Relaxed structures: Pnma GdAlO3(110) on Immm CsS(010)

1 cell of GdAlO3(110) on 1 of CsS(010), with [001] along [100]; the film is strained by −1.6% and −2.3% in the plane and +1.2% along its normal. The learned potential PET-MAD placed the film on the substrate, for up to three pairs of terminations. DFT then relaxed up to 6 Å on each side of the interface, with the rest of the substrate held and the rest of the film rigid, and the same atoms of each slab alone.

The interface (18 Al, 10 Cs, 18 Gd, 54 O and 10 S atoms), relaxed in r2SCAN+rVV10:
110
Lattice="5.1318 0 0 0 8.8855 0 0 0 51.2" pbc="T T F"
S 2.574 4.446 6.871
Cs 0.009 2.439 7.801
Cs 0.008 6.444 7.807
S 2.571 4.436 8.991
S 0.001 8.881 10.382
Cs 2.568 2.075 11.49
Cs 2.572 6.81 11.494
S 0 0 12.499
S 2.566 4.443 14.059
Cs 0 2.35 15.112
Cs 0 6.535 15.112
S 2.566 4.443 16.165
S 0 0 17.725
Cs 2.529 2.121 18.711
Cs 2.602 6.731 19.039
S 0.01 0.091 19.821
S 1.609 4.415 21.641
Cs 4.205 2.207 22.328
S 3.204 5.484 22.514
Cs 0.66 7.689 22.821
O 1.877 1.632 24.282
Gd 1.727 3.959 24.424
O 4.65 3.674 24.882
O 0.802 5.972 25.015
Al 1.823 0.974 25.849
Al 4.476 5.297 25.824
O 2.853 4.528 26.42
O 3.276 0.555 26.745
O 3.964 6.818 26.713
O 0.741 8.76 26.674
Gd 4.358 2.546 26.767
O 1.462 2.388 26.896
Gd 1.74 6.68 26.924
O 0.305 4.708 27.265
Al 4.375 8.304 27.722
Al 1.819 3.909 27.927
O 3.278 3.056 28.665
Gd 1.857 1.013 28.817
O 2.195 5.422 28.913
O 0.379 7.302 28.913
O 4.744 0.915 28.951
O 2.951 7.93 28.964
Gd 4.424 5.302 29.184
O 0.738 3.252 29.325
Al 4.387 2.418 30.048
Al 1.826 6.851 30.026
O 2.922 1.509 30.798
Gd 4.332 8.47 30.933
O 3.983 3.941 31.054
O 0.74 5.71 31.117
O 3.307 6.49 31.142
O 1.417 8.258 31.207
Gd 1.766 3.731 31.327
O 0.356 1.805 31.462
Al 1.821 0.908 32.218
Al 4.388 5.352 32.217
O 3.287 0.012 32.972
Gd 1.877 6.971 33.108
O 2.226 2.443 33.228
O 0.338 4.212 33.289
O 2.903 4.992 33.318
O 4.791 6.762 33.381
Gd 4.443 2.233 33.501
O 0.721 0.308 33.637
Al 1.821 3.853 34.392
Al 4.388 8.297 34.392
O 2.922 7.399 35.147
Gd 4.332 5.475 35.282
O 3.983 0.946 35.403
O 0.74 2.715 35.466
O 3.307 3.496 35.492
O 1.417 5.263 35.556
Gd 1.766 0.736 35.676
O 0.356 7.695 35.811
Al 4.388 2.357 36.566
Al 1.821 6.799 36.567
O 3.287 5.903 37.321
Gd 1.877 3.976 37.457
O 0.338 1.217 37.639
O 2.226 8.334 37.577
O 2.903 1.998 37.667
O 4.791 3.767 37.73
Gd 4.443 8.124 37.85
O 0.721 6.199 37.986
Al 4.374 5.301 38.735
Al 1.821 0.843 38.758
O 2.879 4.42 39.417
Gd 4.34 2.429 39.556
O 3.966 6.822 39.757
O 0.726 8.609 39.823
O 3.309 0.461 39.851
O 1.396 2.264 39.874
Gd 1.764 6.652 39.968
O 0.341 4.67 40.146
Al 1.835 3.778 40.825
Al 4.379 8.248 41.032
O 3.355 2.948 41.494
Gd 1.871 1.003 41.821
O 2.285 5.284 41.873
O 0.317 7.034 41.976
O 2.82 7.849 42.02
O 4.833 0.802 42.12
Gd 4.481 5.05 42.11
O 0.792 3.177 42.329
Al 1.802 6.725 42.891
Al 4.236 2.278 42.954
O 2.701 1.685 43.734
O 4.168 3.828 43.971
Gd 1.944 3.786 44.155
O 1.652 5.901 44.364

The strained slab of Pnma GdAlO3(110) alone (18 Al, 18 Gd and 54 O atoms), relaxed in r2SCAN+rVV10:
90
Lattice="5.1318 0 0 0 8.8855 0 0 0 33.6" pbc="T T F"
O 2.006 1.746 6.777
Gd 1.737 3.887 6.976
O 4.601 3.821 7.185
O 0.911 5.988 7.412
Al 4.54 5.368 8.209
Al 1.822 0.947 8.251
O 2.873 4.518 8.839
Gd 4.306 2.57 9.065
O 3.985 6.836 9.101
O 0.747 8.767 9.115
O 3.263 0.566 9.19
O 1.412 2.413 9.261
Gd 1.767 6.701 9.328
O 0.314 4.708 9.642
Al 4.384 8.314 10.143
Al 1.81 3.902 10.341
O 3.284 3.027 11.031
Gd 1.859 1.01 11.209
O 2.201 5.409 11.315
O 0.374 7.28 11.321
O 4.753 0.895 11.376
O 2.947 7.92 11.366
Gd 4.429 5.285 11.582
O 0.739 3.249 11.729
Al 4.388 2.4 12.441
Al 1.825 6.839 12.43
O 2.921 1.494 13.199
Gd 4.331 8.455 13.334
O 3.982 3.926 13.455
O 0.739 5.695 13.518
O 3.306 6.475 13.544
O 1.417 8.243 13.609
Gd 1.766 3.716 13.729
O 0.355 1.79 13.864
Al 1.821 0.893 14.619
Al 4.388 5.337 14.618
O 3.286 8.882 15.373
Gd 1.876 6.956 15.509
O 2.225 2.428 15.63
O 0.337 4.197 15.691
O 2.902 4.978 15.719
O 4.79 6.747 15.783
Gd 4.442 2.218 15.902
O 0.72 0.293 16.039
Al 1.821 3.838 16.793
Al 4.387 8.282 16.794
O 2.921 7.385 17.548
Gd 4.331 5.46 17.683
O 3.982 0.931 17.804
O 0.739 2.7 17.867
O 3.306 3.481 17.893
O 1.417 5.248 17.958
Gd 1.766 0.721 18.078
O 0.355 7.68 18.212
Al 4.388 2.342 18.967
Al 1.821 6.784 18.968
O 3.286 5.888 19.722
Gd 1.876 3.961 19.858
O 0.337 1.202 20.04
O 2.225 8.319 19.979
O 2.902 1.983 20.068
O 4.79 3.752 20.132
Gd 4.442 8.109 20.252
O 0.72 6.184 20.388
Al 4.373 5.286 21.136
Al 1.82 0.828 21.159
O 2.878 4.405 21.818
Gd 4.34 2.414 21.957
O 3.965 6.807 22.158
O 0.725 8.594 22.224
O 3.309 0.446 22.252
O 1.396 2.249 22.276
Gd 1.764 6.637 22.369
O 0.34 4.655 22.547
Al 1.834 3.763 23.226
Al 4.378 8.233 23.433
O 3.354 2.933 23.896
Gd 1.87 0.988 24.223
O 2.284 5.269 24.274
O 0.316 7.019 24.377
O 2.819 7.834 24.421
O 4.833 0.787 24.522
Gd 4.48 5.035 24.511
O 0.791 3.162 24.731
Al 1.801 6.71 25.292
Al 4.236 2.263 25.355
O 2.7 1.67 26.135
O 4.167 3.813 26.372
Gd 1.943 3.771 26.556
O 1.651 5.886 26.766

The interface (18 Al, 10 Cs, 18 Gd, 54 O and 10 S atoms), relaxed in r2SCAN+rVV10:
110
Lattice="5.1318 0 0 0 8.8855 0 0 0 50.4" pbc="T T F"
S 2.574 4.446 6.604
Cs 0.009 2.439 7.534
Cs 0.008 6.444 7.541
S 2.571 4.436 8.724
S 0.001 8.881 10.116
Cs 2.568 2.075 11.223
Cs 2.572 6.81 11.228
S 0 0 12.233
S 2.566 4.443 13.793
Cs 0 2.35 14.845
Cs 0 6.535 14.845
S 2.566 4.443 15.898
S 0 0 17.458
Cs 2.571 2.12 18.623
Cs 2.572 6.756 18.631
S 5.127 8.882 19.558
S 2.832 4.532 21.71
Cs 0.192 2.275 22.116
Cs 0.304 6.731 22.2
S 2.124 4.426 23.718
O 0.889 0.153 24.134
O 3.886 1.698 24.541
Gd 2.965 8.637 24.63
O 4.146 6.688 24.678
Al 0.24 1.141 25.475
Al 2.946 5.709 25.534
Gd 2.915 2.868 26.215
O 1.539 4.803 26.239
O 2.417 7.212 26.415
O 1.859 0.854 26.49
O 4.409 0.053 26.568
O 0.041 2.6 26.571
Gd 0.24 6.899 26.669
O 4.033 4.963 26.802
Al 0.408 4.104 27.566
Al 2.891 8.566 27.627
O 1.861 3.221 28.346
Gd 0.411 1.288 28.489
O 0.717 5.612 28.62
O 3.974 7.419 28.662
O 1.417 8.149 28.691
O 3.306 1.067 28.775
Gd 2.959 5.402 28.889
O 4.41 3.46 29.007
Al 2.92 2.589 29.765
Al 0.337 7.029 29.765
O 1.444 1.682 30.528
Gd 2.854 8.643 30.663
O 2.505 4.114 30.784
O 4.394 5.883 30.847
O 1.829 6.664 30.873
O 5.071 8.431 30.937
Gd 0.289 3.904 31.057
O 4.01 1.978 31.192
Al 0.344 1.082 31.948
Al 2.91 5.526 31.947
O 1.809 0.185 32.702
Gd 0.399 7.144 32.838
O 0.748 2.617 32.958
O 3.992 4.386 33.02
O 1.425 5.166 33.048
O 3.313 6.936 33.111
Gd 2.965 2.407 33.231
O 4.375 0.481 33.367
Al 0.344 4.027 34.122
Al 2.91 8.471 34.122
O 1.444 7.573 34.877
Gd 2.854 5.649 35.012
O 2.505 1.12 35.133
O 4.394 2.889 35.196
O 1.829 3.669 35.222
O 5.071 5.437 35.286
Gd 0.289 0.91 35.406
O 4.01 7.869 35.541
Al 2.91 2.531 36.296
Al 0.344 6.973 36.297
O 1.809 6.076 37.051
Gd 0.399 4.15 37.187
O 0.748 8.507 37.307
O 3.992 1.391 37.369
O 1.425 2.171 37.397
O 3.313 3.941 37.46
Gd 2.965 8.298 37.58
O 4.375 6.372 37.716
Al 0.344 1.008 38.514
Al 2.891 5.462 38.466
O 1.375 4.552 39.19
Gd 2.836 2.647 39.29
O 2.48 6.977 39.44
O 1.882 0.661 39.546
O 4.414 8.715 39.476
Gd 0.279 6.753 39.723
O 5.023 2.378 39.753
O 3.941 4.799 39.902
Al 2.969 8.383 40.572
Al 0.279 3.94 40.691
O 1.809 3.08 41.385
O 0.71 5.488 41.601
O 1.484 8.055 41.633
O 3.485 0.87 41.742
Gd 0.513 1.113 41.738
O 4.01 7.193 41.669
Gd 2.905 5.295 41.922
O 4.298 3.423 42.281
Al 2.951 2.355 42.538
Al 0.528 6.964 42.729
O 1.929 1.516 43.637
O 2.04 6.4 43.624
Gd 2.936 8.376 43.636
O 5.047 8.223 43.818

The strained slab of Pnma GdAlO3(110) alone (18 Al, 18 Gd and 54 O atoms), relaxed in r2SCAN+rVV10:
90
Lattice="5.1318 0 0 0 8.8855 0 0 0 33.6" pbc="T T F"
O 0.708 8.615 7.12
O 3.858 6.475 7.224
Gd 2.873 8.514 7.211
O 3.78 1.624 7.261
Al 0.139 1.056 8.163
Al 2.876 5.65 8.352
O 1.52 4.619 8.651
Gd 2.903 2.708 9.028
Gd 0.179 6.939 9.148
O 1.766 0.783 9.212
O 2.382 7.124 9.191
O 4.292 0.013 9.272
O 0.008 2.544 9.274
O 4.021 4.934 9.492
Al 0.39 4.093 10.21
Al 2.834 8.533 10.325
O 1.82 3.246 11.036
Gd 0.375 1.262 11.193
O 0.733 5.643 11.18
O 3.265 1.097 11.424
O 3.957 7.429 11.367
O 1.41 8.163 11.422
Gd 2.96 5.421 11.592
O 4.385 3.472 11.685
Al 2.897 2.592 12.449
Al 0.329 7.025 12.409
O 1.431 1.672 13.204
Gd 2.842 8.633 13.34
O 2.493 4.104 13.461
O 4.381 5.873 13.524
O 1.817 6.654 13.55
O 5.059 8.421 13.614
Gd 0.276 3.894 13.734
O 3.998 1.968 13.869
Al 0.331 1.071 14.625
Al 2.898 5.515 14.624
O 1.797 0.175 15.379
Gd 0.387 7.134 15.514
O 0.736 2.606 15.635
O 3.979 4.375 15.696
O 1.412 5.156 15.725
O 3.301 6.925 15.788
Gd 2.953 2.397 15.908
O 4.362 0.471 16.044
Al 0.331 4.017 16.799
Al 2.897 8.461 16.799
O 1.431 7.563 17.554
Gd 2.842 5.639 17.689
O 2.493 1.109 17.81
O 4.381 2.878 17.873
O 1.817 3.659 17.898
O 5.059 5.426 17.963
Gd 0.276 0.899 18.083
O 3.998 7.859 18.218
Al 2.898 2.521 18.973
Al 0.331 6.962 18.974
O 1.797 6.066 19.728
Gd 0.387 4.139 19.863
O 3.979 1.381 20.046
O 0.736 8.497 19.984
O 1.412 2.161 20.074
O 3.301 3.93 20.137
Gd 2.953 8.287 20.257
O 4.362 6.362 20.393
Al 2.879 5.452 21.143
Al 0.331 0.997 21.19
O 1.363 4.542 21.867
Gd 2.824 2.637 21.967
O 2.468 6.967 22.117
O 1.869 0.651 22.223
O 4.401 8.705 22.152
O 5.011 2.368 22.43
Gd 0.267 6.743 22.4
O 3.929 4.789 22.578
Al 2.957 8.373 23.248
Al 0.266 3.929 23.368
O 1.796 3.07 24.062
O 0.698 5.478 24.278
O 3.998 7.183 24.346
O 1.472 8.045 24.309
O 3.472 0.86 24.419
Gd 0.501 1.103 24.415
Gd 2.893 5.285 24.599
O 4.286 3.412 24.958
Al 2.938 2.345 25.215
Al 0.516 6.954 25.406
O 1.917 1.506 26.314
O 2.027 6.39 26.301
Gd 2.924 8.366 26.313
O 5.035 8.213 26.495
